Relaxed structures: amorphous Y0.9In0.1O1.5 on 4H-SiC

The learned potential PET-MAD made the insulator by melting and quenching. DFT then relaxed each cell, the stacks only partly.

A periodic stack with two interfaces, and hydrogen caps where the channel is cut (C120H24In4O69Si120Y34), relaxed in r2SCAN:
371
Lattice="9.2284 5.328 0 -9.2284 5.328 0 0 0 45.2061" pbc="T T T"
Si -1.609 2.698 0.018
Si -6.168 5.373 0.009
C -0.024 1.772 0.577
C 3.066 1.8 0.647
C 1.535 4.436 0.603
C 4.623 4.449 0.621
C 7.7 4.449 0.633
C -4.619 4.453 0.591
C -1.567 4.454 0.638
C -3.085 7.103 0.596
C -0.018 7.094 0.635
C 3.066 7.092 0.621
C 6.107 7.113 0.644
C 1.542 9.741 0.619
Si -3.087 1.782 2.506
Si -0.004 1.778 2.481
Si 3.075 1.788 2.511
Si -4.611 4.447 2.484
Si 1.538 4.443 2.489
Si 4.616 4.447 2.499
Si 7.694 4.448 2.501
Si -1.545 4.451 2.504
Si -3.077 7.104 2.488
Si -0.003 7.107 2.501
Si 3.076 7.107 2.498
Si 1.537 9.764 2.498
C -1.538 0.888 3.142
C 1.538 0.888 3.142
C -6.152 3.552 3.142
C -3.076 3.552 3.142
C 0 3.552 3.142
C 3.076 3.552 3.142
C 6.152 3.552 3.142
C -4.614 6.216 3.142
C -1.538 6.216 3.142
C 1.538 6.216 3.142
C 4.614 6.216 3.142
C 0 8.88 3.142
Si -1.538 0.888 5.036
Si 1.538 0.888 5.036
Si -6.152 3.552 5.036
Si -3.076 3.552 5.036
Si 0 3.552 5.036
Si 3.076 3.552 5.036
Si 6.152 3.552 5.036
Si -4.614 6.216 5.036
Si -1.538 6.216 5.036
Si 1.538 6.216 5.036
Si 4.614 6.216 5.036
Si 0 8.88 5.036
C -3.076 1.776 5.666
C 0 1.776 5.666
C 3.076 1.776 5.666
C -7.69 4.44 5.666
C -4.614 4.44 5.666
C -1.538 4.44 5.666
C 1.538 4.44 5.666
C 4.614 4.44 5.666
C 7.69 4.44 5.666
C -3.076 7.104 5.666
C 0 7.104 5.666
C 3.076 7.104 5.666
Si -3.076 1.776 7.554
Si 0 1.776 7.554
Si 3.076 1.776 7.554
Si -7.69 4.44 7.554
Si -4.614 4.44 7.554
Si -1.538 4.44 7.554
Si 1.538 4.44 7.554
Si 4.614 4.44 7.554
Si 7.69 4.44 7.554
Si -3.076 7.104 7.554
Si 0 7.104 7.554
Si 3.076 7.104 7.554
C 0 0 8.178
C -4.614 2.664 8.178
C -1.538 2.664 8.178
C 1.538 2.664 8.178
C 4.614 2.664 8.178
C -6.152 5.328 8.178
C -3.076 5.328 8.178
C 0 5.328 8.178
C 3.076 5.328 8.178
C 6.152 5.328 8.178
C -1.538 7.992 8.178
C 1.538 7.992 8.178
Si 0 0 10.071
Si -4.614 2.664 10.071
Si -1.538 2.664 10.071
Si 1.538 2.664 10.071
Si 4.614 2.664 10.071
Si -6.152 5.328 10.071
Si -3.076 5.328 10.071
Si 0 5.328 10.071
Si 3.076 5.328 10.071
Si 6.152 5.328 10.071
Si -1.538 7.992 10.071
Si 1.538 7.992 10.071
C -3.076 1.776 10.702
C 0 1.776 10.702
C 3.076 1.776 10.702
C -7.69 4.44 10.702
C -4.614 4.44 10.702
C -1.538 4.44 10.702
C 1.538 4.44 10.702
C 4.614 4.44 10.702
C 7.69 4.44 10.702
C -3.076 7.104 10.702
C 0 7.104 10.702
C 3.076 7.104 10.702
H -3.076 1.776 11.772
H 0 1.776 11.772
H 3.076 1.776 11.772
H -7.69 4.44 11.772
H -4.614 4.44 11.772
H -1.538 4.44 11.772
H 1.538 4.44 11.772
H 4.614 4.44 11.772
H 7.69 4.44 11.772
H -3.076 7.104 11.772
H 0 7.104 11.772
H 3.076 7.104 11.772
H -3.076 1.776 15.632
H 0 1.776 15.632
H 3.076 1.776 15.632
H -7.69 4.44 15.632
H -4.614 4.44 15.632
H -1.538 4.44 15.632
H 1.538 4.44 15.632
H 4.614 4.44 15.632
H 7.69 4.44 15.632
H -3.076 7.104 15.632
H 0 7.104 15.632
H 3.076 7.104 15.632
C -3.076 1.776 16.702
C 0 1.776 16.702
C 3.076 1.776 16.702
C -7.69 4.44 16.702
C -4.614 4.44 16.702
C -1.538 4.44 16.702
C 1.538 4.44 16.702
C 4.614 4.44 16.702
C 7.69 4.44 16.702
C -3.076 7.104 16.702
C 0 7.104 16.702
C 3.076 7.104 16.702
Si 0 0 17.333
Si -4.614 2.664 17.333
Si -1.538 2.664 17.333
Si 1.538 2.664 17.333
Si 4.614 2.664 17.333
Si -6.152 5.328 17.333
Si -3.076 5.328 17.333
Si 0 5.328 17.333
Si 3.076 5.328 17.333
Si 6.152 5.328 17.333
Si -1.538 7.992 17.333
Si 1.538 7.992 17.333
C 0 0 19.227
C -4.614 2.664 19.227
C -1.538 2.664 19.227
C 1.538 2.664 19.227
C 4.614 2.664 19.227
C -6.152 5.328 19.227
C -3.076 5.328 19.227
C 0 5.328 19.227
C 3.076 5.328 19.227
C 6.152 5.328 19.227
C -1.538 7.992 19.227
C 1.538 7.992 19.227
Si -3.076 1.776 19.85
Si 0 1.776 19.85
Si 3.076 1.776 19.85
Si -7.69 4.44 19.85
Si -4.614 4.44 19.85
Si -1.538 4.44 19.85
Si 1.538 4.44 19.85
Si 4.614 4.44 19.85
Si 7.69 4.44 19.85
Si -3.076 7.104 19.85
Si 0 7.104 19.85
Si 3.076 7.104 19.85
C -3.076 1.776 21.738
C 0 1.776 21.738
C 3.076 1.776 21.738
C -7.69 4.44 21.738
C -4.614 4.44 21.738
C -1.538 4.44 21.738
C 1.538 4.44 21.738
C 4.614 4.44 21.738
C 7.69 4.44 21.738
C -3.076 7.104 21.738
C 0 7.104 21.738
C 3.076 7.104 21.738
Si -1.538 0.888 22.369
Si 1.538 0.888 22.369
Si -6.152 3.552 22.369
Si -3.076 3.552 22.369
Si 0 3.552 22.369
Si 3.076 3.552 22.369
Si 6.152 3.552 22.369
Si -4.614 6.216 22.369
Si -1.538 6.216 22.369
Si 1.538 6.216 22.369
Si 4.614 6.216 22.369
Si 0 8.88 22.369
C -1.538 0.888 24.262
C 1.538 0.888 24.262
C -6.152 3.552 24.262
C -3.076 3.552 24.262
C 0 3.552 24.262
C 3.076 3.552 24.262
C 6.152 3.552 24.262
C -4.614 6.216 24.262
C -1.538 6.216 24.262
C 1.538 6.216 24.262
C 4.614 6.216 24.262
C 0 8.88 24.262
Si -3.076 1.778 24.897
Si 0.002 1.78 24.895
Si 3.083 1.779 24.899
Si -7.689 4.439 24.923
Si -4.612 4.443 24.904
Si -1.537 4.443 24.9
Si 1.539 4.445 24.9
Si 4.613 4.444 24.909
Si -3.068 7.106 24.903
Si 0.001 7.106 24.921
Si 3.071 7.104 24.909
Si -1.532 9.77 24.909
C 0.013 1.781 26.766
C -4.605 4.432 26.787
C -1.537 4.428 26.771
C 1.544 4.432 26.773
C 4.622 4.439 26.795
C -6.122 7.1 26.771
C -3.043 7.095 26.778
C 0.005 7.086 26.81
C 3.068 7.086 26.79
C 6.154 7.097 26.774
C -1.514 9.766 26.794
C 1.548 9.752 26.822
Si 0.025 0.029 27.442
Si -1.532 2.662 27.4
Si 1.564 2.666 27.386
Si -6.134 5.338 27.431
Si -3.059 5.33 27.422
Si 3.065 5.314 27.438
Si 6.173 5.328 27.408
Si -4.566 7.993 27.426
Si 4.603 7.981 27.396
Si -0.003 5.305 27.45
Si -1.515 7.996 27.456
Si 1.533 7.968 27.494
O -1.559 2.641 29.031
O 1.618 2.634 29.009
O 6.202 5.336 29.043
O 4.568 7.948 29.04
O -4.46 7.957 29.036
O 0.021 0.141 29.068
O -0.007 5.222 29.056
O -3.037 5.309 29.057
O 3.029 5.3 29.085
O -6.102 5.374 29.061
O 1.558 7.893 29.123
O -1.513 8.046 29.09
Y 3.254 1.944 30.372
Y -3.08 3.551 30.406
Y 4.633 5.985 30.435
Y 0.046 2.087 30.495
Y 7.798 4.533 30.456
Y 2.716 9.057 30.573
Y 1.344 5.557 30.657
Y -2.436 6.762 30.699
O 4.478 7.945 31.545
O 1.381 3.478 31.687
O -6.299 5.568 31.747
O -0.537 5.979 31.718
O -4.281 7.524 31.738
O -0.168 0.349 31.82
O -1.601 2.752 31.794
O 6.249 5.484 31.819
O -3.14 5.065 32.003
O 1.864 7.584 32.093
O -1.719 8.382 32.138
O 3.527 5.135 32.227
Y 5.511 3.817 33.053
Y -1.221 4.438 33.115
Y -4.853 5.837 33.236
Y 0.061 7.561 33.175
Y -1.552 1.109 33.31
Y 3.824 7.274 33.477
Y 2.2 3.941 33.759
O 0.585 5.501 34.23
O 4.048 2.57 34.286
O -0.293 2.697 34.362
O -5.476 3.978 34.501
O -3.343 2.014 34.653
O 6.924 4.685 34.673
O -2.363 5.325 34.801
O 3.681 5.453 34.894
O 0.445 8.168 35.286
O -6.95 6.211 35.78
Y -3.653 3.905 35.87
Y 0.492 1.94 36.207
Y -0.524 5.527 36.184
Y 5.538 5.716 36.184
Y 2.091 9.439 36.184
O 1.932 3.663 36.3
In -1.341 8.942 36.255
Y -5.337 7.566 36.54
In 2.574 5.753 36.63
O -0.101 10.527 36.81
O 3.67 7.599 36.927
O 5.839 3.575 37.015
O -4.532 5.524 37.12
O -1.898 4.253 37.321
O -1.172 7.192 37.408
O 1.033 5.78 38.015
O 6.376 6.298 38.126
O 3.778 4.958 38.217
O 0.13 2.354 38.416
In -2.712 6.143 38.499
O 1.875 9.44 38.497
O 3.139 1.949 38.708
Y 0.275 0.215 39.046
Y -2.054 2.79 38.952
Y 1.9 3.698 38.963
Y -5.496 5.18 39.178
Y 5.865 4.29 39.259
Y 3.849 7.011 39.313
Y 0.268 7.549 39.281
O -1.122 9.313 39.546
O -4.101 3.396 39.625
O 5.025 5.848 40.685
O 2.128 7.569 40.67
O -0.518 6.476 40.93
O -1.6 2.731 41.002
O -7.965 6.007 41.032
O 2.187 3.967 41.065
O -3.924 8.333 41.077
O -5.221 5.238 41.306
Y 3.193 1.946 41.971
Y -2.349 6.997 42.044
Y -3.41 3.539 42.083
Y 1.38 5.881 42.131
Y -7.211 4.182 42.223
Y -0.225 1.806 42.404
In 4.795 4.677 42.378
O 1.533 2.595 43.516
O -4.741 2.742 43.517
O 3.116 5.318 43.533
O -3.051 5.353 43.453
O 1.522 7.84 43.548
O 0.134 10.575 43.519
O -1.768 2.749 43.618
O 4.567 2.731 43.559
O -0.055 5.289 43.575
O 6.25 5.406 43.576
O -6.243 5.505 43.611
O -1.536 8.061 43.579
Si -3.079 5.348 45.112
Si 4.57 8.009 45.138
Si 0.014 10.629 45.143
Si 1.532 2.672 45.151
Si 4.604 2.686 45.197
Si -0.03 5.328 45.173
Si 3.084 5.334 45.175
Si 6.176 5.36 45.182
Si -1.536 8.024 45.179
Si 1.517 7.957 45.174

A periodic stack with two interfaces, and hydrogen caps where the channel is cut (C120H24In4O69Si120Y34), relaxed in r2SCAN:
371
Lattice="9.2284 5.328 0 -9.2284 5.328 0 0 0 46.3153" pbc="T T T"
Si -1.502 2.655 0.018
Si -6.152 5.303 0.015
C -4.624 4.402 0.629
C 1.484 4.438 0.617
C 4.597 4.412 0.579
C 7.676 4.466 0.605
C -6.143 7.087 0.612
C -3.072 7.067 0.592
C -0.02 7.117 0.632
C 3.065 7.069 0.611
C 6.146 7.093 0.611
C 1.547 9.736 0.643
C 0.026 1.755 0.652
C -1.558 4.421 0.657
Si -3.078 1.777 2.495
Si 0.007 1.776 2.512
Si 3.079 1.778 2.495
Si -4.614 4.436 2.505
Si -1.542 4.444 2.513
Si 1.525 4.445 2.498
Si 4.613 4.437 2.48
Si 7.687 4.453 2.49
Si -3.076 7.1 2.483
Si -0.003 7.112 2.502
Si 3.074 7.103 2.494
Si 1.539 9.765 2.506
C -1.538 0.888 3.142
C 1.538 0.888 3.142
C -6.152 3.552 3.142
C -3.076 3.552 3.142
C 0 3.552 3.142
C 3.076 3.552 3.142
C 6.152 3.552 3.142
C -4.614 6.216 3.142
C -1.538 6.216 3.142
C 1.538 6.216 3.142
C 4.614 6.216 3.142
C 0 8.88 3.142
Si -1.538 0.888 5.036
Si 1.538 0.888 5.036
Si -6.152 3.552 5.036
Si -3.076 3.552 5.036
Si 0 3.552 5.036
Si 3.076 3.552 5.036
Si 6.152 3.552 5.036
Si -4.614 6.216 5.036
Si -1.538 6.216 5.036
Si 1.538 6.216 5.036
Si 4.614 6.216 5.036
Si 0 8.88 5.036
C -3.076 1.776 5.666
C 0 1.776 5.666
C 3.076 1.776 5.666
C -7.69 4.44 5.666
C -4.614 4.44 5.666
C -1.538 4.44 5.666
C 1.538 4.44 5.666
C 4.614 4.44 5.666
C 7.69 4.44 5.666
C -3.076 7.104 5.666
C 0 7.104 5.666
C 3.076 7.104 5.666
Si -3.076 1.776 7.554
Si 0 1.776 7.554
Si 3.076 1.776 7.554
Si -7.69 4.44 7.554
Si -4.614 4.44 7.554
Si -1.538 4.44 7.554
Si 1.538 4.44 7.554
Si 4.614 4.44 7.554
Si 7.69 4.44 7.554
Si -3.076 7.104 7.554
Si 0 7.104 7.554
Si 3.076 7.104 7.554
C 0 0 8.178
C -4.614 2.664 8.178
C -1.538 2.664 8.178
C 1.538 2.664 8.178
C 4.614 2.664 8.178
C -6.152 5.328 8.178
C -3.076 5.328 8.178
C 0 5.328 8.178
C 3.076 5.328 8.178
C 6.152 5.328 8.178
C -1.538 7.992 8.178
C 1.538 7.992 8.178
Si 0 0 10.071
Si -4.614 2.664 10.071
Si -1.538 2.664 10.071
Si 1.538 2.664 10.071
Si 4.614 2.664 10.071
Si -6.152 5.328 10.071
Si -3.076 5.328 10.071
Si 0 5.328 10.071
Si 3.076 5.328 10.071
Si 6.152 5.328 10.071
Si -1.538 7.992 10.071
Si 1.538 7.992 10.071
C -3.076 1.776 10.702
C 0 1.776 10.702
C 3.076 1.776 10.702
C -7.69 4.44 10.702
C -4.614 4.44 10.702
C -1.538 4.44 10.702
C 1.538 4.44 10.702
C 4.614 4.44 10.702
C 7.69 4.44 10.702
C -3.076 7.104 10.702
C 0 7.104 10.702
C 3.076 7.104 10.702
H -3.076 1.776 11.772
H 0 1.776 11.772
H 3.076 1.776 11.772
H -7.69 4.44 11.772
H -4.614 4.44 11.772
H -1.538 4.44 11.772
H 1.538 4.44 11.772
H 4.614 4.44 11.772
H 7.69 4.44 11.772
H -3.076 7.104 11.772
H 0 7.104 11.772
H 3.076 7.104 11.772
H -3.076 1.776 15.632
H 0 1.776 15.632
H 3.076 1.776 15.632
H -7.69 4.44 15.632
H -4.614 4.44 15.632
H -1.538 4.44 15.632
H 1.538 4.44 15.632
H 4.614 4.44 15.632
H 7.69 4.44 15.632
H -3.076 7.104 15.632
H 0 7.104 15.632
H 3.076 7.104 15.632
C -3.076 1.776 16.702
C 0 1.776 16.702
C 3.076 1.776 16.702
C -7.69 4.44 16.702
C -4.614 4.44 16.702
C -1.538 4.44 16.702
C 1.538 4.44 16.702
C 4.614 4.44 16.702
C 7.69 4.44 16.702
C -3.076 7.104 16.702
C 0 7.104 16.702
C 3.076 7.104 16.702
Si 0 0 17.333
Si -4.614 2.664 17.333
Si -1.538 2.664 17.333
Si 1.538 2.664 17.333
Si 4.614 2.664 17.333
Si -6.152 5.328 17.333
Si -3.076 5.328 17.333
Si 0 5.328 17.333
Si 3.076 5.328 17.333
Si 6.152 5.328 17.333
Si -1.538 7.992 17.333
Si 1.538 7.992 17.333
C 0 0 19.227
C -4.614 2.664 19.227
C -1.538 2.664 19.227
C 1.538 2.664 19.227
C 4.614 2.664 19.227
C -6.152 5.328 19.227
C -3.076 5.328 19.227
C 0 5.328 19.227
C 3.076 5.328 19.227
C 6.152 5.328 19.227
C -1.538 7.992 19.227
C 1.538 7.992 19.227
Si -3.076 1.776 19.85
Si 0 1.776 19.85
Si 3.076 1.776 19.85
Si -7.69 4.44 19.85
Si -4.614 4.44 19.85
Si -1.538 4.44 19.85
Si 1.538 4.44 19.85
Si 4.614 4.44 19.85
Si 7.69 4.44 19.85
Si -3.076 7.104 19.85
Si 0 7.104 19.85
Si 3.076 7.104 19.85
C -3.076 1.776 21.738
C 0 1.776 21.738
C 3.076 1.776 21.738
C -7.69 4.44 21.738
C -4.614 4.44 21.738
C -1.538 4.44 21.738
C 1.538 4.44 21.738
C 4.614 4.44 21.738
C 7.69 4.44 21.738
C -3.076 7.104 21.738
C 0 7.104 21.738
C 3.076 7.104 21.738
Si -1.538 0.888 22.369
Si 1.538 0.888 22.369
Si -6.152 3.552 22.369
Si -3.076 3.552 22.369
Si 0 3.552 22.369
Si 3.076 3.552 22.369
Si 6.152 3.552 22.369
Si -4.614 6.216 22.369
Si -1.538 6.216 22.369
Si 1.538 6.216 22.369
Si 4.614 6.216 22.369
Si 0 8.88 22.369
C -1.538 0.888 24.262
C 1.538 0.888 24.262
C -6.152 3.552 24.262
C -3.076 3.552 24.262
C 0 3.552 24.262
C 3.076 3.552 24.262
C 6.152 3.552 24.262
C -4.614 6.216 24.262
C -1.538 6.216 24.262
C 1.538 6.216 24.262
C 4.614 6.216 24.262
C 0 8.88 24.262
Si -3.074 1.785 24.895
Si 0.006 1.781 24.926
Si 3.079 1.783 24.912
Si -4.61 4.448 24.901
Si -1.531 4.442 24.923
Si 1.537 4.44 24.919
Si 4.612 4.438 24.897
Si 7.691 4.444 24.886
Si -7.685 4.453 24.901
Si -3.079 7.104 24.898
Si 0.002 7.109 24.914
Si 3.073 7.107 24.888
C 7.687 4.45 26.745
C 3.07 7.106 26.748
C -3.073 1.796 26.78
C 0.021 1.775 26.832
C 3.096 1.789 26.794
C -4.59 4.449 26.774
C -1.502 4.433 26.825
C 1.542 4.435 26.81
C 4.614 4.431 26.767
C -7.666 4.475 26.767
C -3.075 7.092 26.762
C 0.006 7.126 26.814
Si 6.143 5.339 27.346
Si -4.641 2.682 27.366
Si 3.088 5.347 27.439
Si -6.109 5.355 27.433
Si -4.586 7.994 27.449
Si -1.573 8.02 27.39
Si 1.568 8.051 27.399
Si -1.52 2.652 27.453
Si 1.574 2.669 27.488
Si -3.05 5.344 27.474
Si 0.033 5.357 27.469
Si 0 10.641 27.455
O 3.073 5.351 29.032
O 6.09 5.375 28.972
O 4.48 8.009 28.999
O -1.683 8.08 29.004
O 1.61 8.197 29.008
O -1.552 2.571 29.127
O 1.672 2.639 29.135
O -2.931 5.321 29.072
O -5.976 5.388 29.056
O 0.075 5.42 29.131
O -4.532 7.956 29.079
O -0.076 10.547 29.051
In 5.903 7.106 30.159
Y -0.048 7.539 30.338
Y 3.155 1.821 30.491
Y -6.129 3.673 30.538
Y 6.131 3.821 30.505
Y -1.602 4.438 30.502
Y 1.863 4.899 30.698
Y -0.112 1.067 30.824
O 0.308 3.231 31.335
O -3.54 3.508 31.335
O -7.335 5.48 31.322
O 2.059 7.066 31.305
O 3.94 3.887 31.377
O 6.873 5.891 31.51
O -1.415 8.485 31.676
O -0.593 5.881 31.762
O -5.956 3.772 32.957
O -0.039 0.965 33.13
O 2.684 2.078 33.321
In 4.119 4.589 33.364
O 2.034 4.957 33.44
Y -1.429 7.076 33.358
Y 2.304 7.194 33.446
Y 0.543 3.155 33.487
Y -3.818 3.774 33.491
O -3.346 5.921 33.642
Y -7.387 5.323 33.7
O 5.987 3.686 33.795
Y 7.178 5.903 33.796
O 4.747 6.627 33.817
O -1.757 2.953 33.906
O 0.453 8.206 33.915
Y -4.719 7.302 34.596
O -0.418 5.364 35.129
O 3.829 4.333 35.612
O -5.981 5.784 35.562
O 0.546 10.274 35.809
O 0.633 2.9 35.911
O -3.849 3.517 35.882
O 2.367 7.108 35.854
Y -1.512 3.674 35.962
O 6.909 6.399 36.024
In 0.519 8.235 36.011
Y 1.664 4.917 36.056
Y 4.665 6.78 36.073
O -3.829 7.263 36.674
Y 1.468 1.077 37.023
Y -4.494 5.159 37.199
In -1.794 7.326 37.252
Y 4.44 3.776 37.712
O -2.103 5.283 37.749
O 2.409 4.567 38.046
Y 7.364 5.708 38.015
O 5.038 5.975 38.128
O -6.207 5.725 38.328
O -2.554 8.936 38.579
O 0.118 0.739 38.759
O -2.124 2.175 39.467
O -4.174 4.18 39.466
O 3.927 2.768 39.633
Y -1.897 4.388 39.788
O 0.156 3.791 39.905
Y 5.054 7.233 40.024
Y 2.266 4.228 40.246
Y -5.465 5.822 40.323
Y -0.066 1.78 40.692
Y -3.391 8.655 40.681
O 5.011 5.226 41.147
O 1.716 2.755 41.87
O -6.754 5.231 41.932
O -4.222 6.9 41.898
O -1.897 4.811 41.975
O 2.324 5.6 41.991
O -1.749 8.488 42.014
O 4.521 7.919 42.074
O -1.61 1.407 42.186
Y 4.271 5.928 43.11
Y -2.72 3.204 43.247
Y -2.373 6.682 43.239
Y -6.153 6.981 43.315
Y 2.85 8.919 43.316
Y 1.121 4.462 43.405
Y 7.794 4.833 43.404
O -3.109 5.112 44.642
O 6.02 5.385 44.596
O -4.554 7.852 44.594
O 4.574 7.912 44.63
O -1.392 2.646 44.743
O 1.635 2.707 44.681
O 2.907 5.209 44.661
O -9.072 5.304 44.686
O -6.108 5.252 44.696
O -0.253 5.464 44.675
O 1.563 7.942 44.655
O -1.59 8.154 44.687
Si -4.596 7.964 46.215
Si 1.539 2.662 46.307
Si -9.185 5.33 46.287
Si -3.092 5.272 46.27
Si 3.026 5.296 46.29
Si 6.115 5.34 46.253
Si -0.083 5.368 46.29
Si -1.546 8.028 46.294
Si 1.52 7.974 46.264
Si 4.598 7.964 46.282
